Relaxed surfaces of BaZrB2O6 (R-3c)

Miller indices refer to the conventional cell with roughly a = 5.2 Å, c = 33.9 Å. A slab's termination, or an adsorbate's site, needn't be the most stable one. Unless it was free, the lattice is the bulk crystal's, which may come from another functional.

A (01-18) slab (24 B, 12 Ba, 72 O and 12 Zr atoms), relaxed in r2SCAN with the first 40 atoms held:
120
Lattice="5.1734 0 0 0 16.4787 0 0 0 33.3265" pbc="T T F"
O 0.302 4.889 14.071
O 4.871 13.128 14.071
O 4.166 0.716 14.607
O 1.008 8.956 14.607
O 1.31 0.337 14.967
B 0 3.901 14.974
O 3.864 8.576 14.967
B 0 12.14 14.974
Zr 2.587 1.98 15.12
Ba 2.587 6.1 15.12
Zr 2.587 10.22 15.12
Ba 2.587 14.339 15.12
B 0 0.06 15.267
O 3.864 3.624 15.273
B 0 8.299 15.267
O 1.31 11.863 15.273
O 1.008 3.244 15.634
O 4.166 11.484 15.634
O 0.302 7.311 16.169
O 4.871 15.55 16.169
O 2.889 1.641 17.157
O 2.285 9.88 17.157
O 3.594 5.707 17.693
O 1.579 13.947 17.693
B 2.587 0.653 18.059
O 1.277 5.328 18.053
B 2.587 8.892 18.059
O 3.896 13.567 18.053
Ba 0 2.852 18.206
Zr 0 6.971 18.206
Ba 0 11.091 18.206
Zr 0 15.211 18.206
O 1.277 0.375 18.359
B 2.587 5.051 18.353
O 3.896 8.615 18.359
B 2.587 13.29 18.353
O 1.579 8.235 18.719
O 3.594 16.475 18.719
O 2.889 4.063 19.255
O 2.285 12.302 19.255
O 5.045 3.45 8.213
O 0.128 11.689 8.213
O 3.991 7.123 8.392
O 1.182 15.362 8.392
B 0.073 2.251 8.742
O 1.213 6.848 8.711
B 5.1 10.49 8.742
O 3.961 15.088 8.711
O 1.374 1.749 8.947
Ba 2.581 4.274 8.881
O 3.8 9.988 8.947
Ba 2.593 12.513 8.881
B 5.074 6.587 9.034
B 0.099 14.826 9.034
Zr 2.63 0.15 9.098
Zr 2.544 8.389 9.098
O 4.2 1.448 9.249
O 0.973 9.688 9.249
O 4.825 5.727 10.087
O 0.349 13.966 10.087
O 2.841 8.162 11.059
O 2.333 16.401 11.059
O 1.557 3.953 11.494
O 3.617 12.192 11.494
O 3.875 3.58 11.868
O 1.298 11.819 11.868
Ba 5.149 1.134 12.035
Zr 5.154 5.229 12.019
B 2.56 7.14 11.967
Ba 0.025 9.373 12.035
Zr 0.02 13.469 12.019
B 2.613 15.379 11.967
B 2.563 3.307 12.168
B 2.61 11.547 12.168
O 1.26 6.881 12.264
O 3.914 15.12 12.264
O 3.583 6.503 12.594
O 1.591 14.743 12.594
O 2.265 2.321 13.076
O 2.908 10.56 13.076
O 4.852 6.631 20.251
O 0.322 14.87 20.251
O 0.996 2.448 20.732
O 4.177 10.687 20.732
O 3.846 2.071 21.063
O 1.327 10.31 21.063
B 5.15 5.644 21.158
B 0.023 13.884 21.158
Zr 2.567 3.722 21.308
Ba 2.562 7.818 21.292
Zr 2.606 11.962 21.308
Ba 2.611 16.057 21.292
B 5.147 1.812 21.36
B 0.027 10.051 21.36
O 1.288 5.372 21.459
O 3.885 13.611 21.459
O 4.143 4.999 21.833
O 1.03 13.238 21.833
O 0.254 0.79 22.267
O 4.919 9.029 22.267
O 2.238 3.225 23.24
O 2.935 11.464 23.24
O 1.614 7.503 24.077
O 3.56 15.743 24.077
Zr 5.13 0.563 24.228
Zr 0.043 8.802 24.228
B 2.488 2.365 24.292
B 2.686 10.604 24.292
Ba 5.167 4.678 24.446
O 3.961 7.202 24.379
Ba 0.006 12.917 24.446
O 1.213 15.442 24.379
O 3.799 2.103 24.615
B 2.66 6.701 24.585
O 1.374 10.343 24.615
B 2.514 14.94 24.585
O 1.405 1.829 24.935
O 3.769 10.068 24.935
O 2.459 5.502 25.114
O 2.715 13.741 25.114
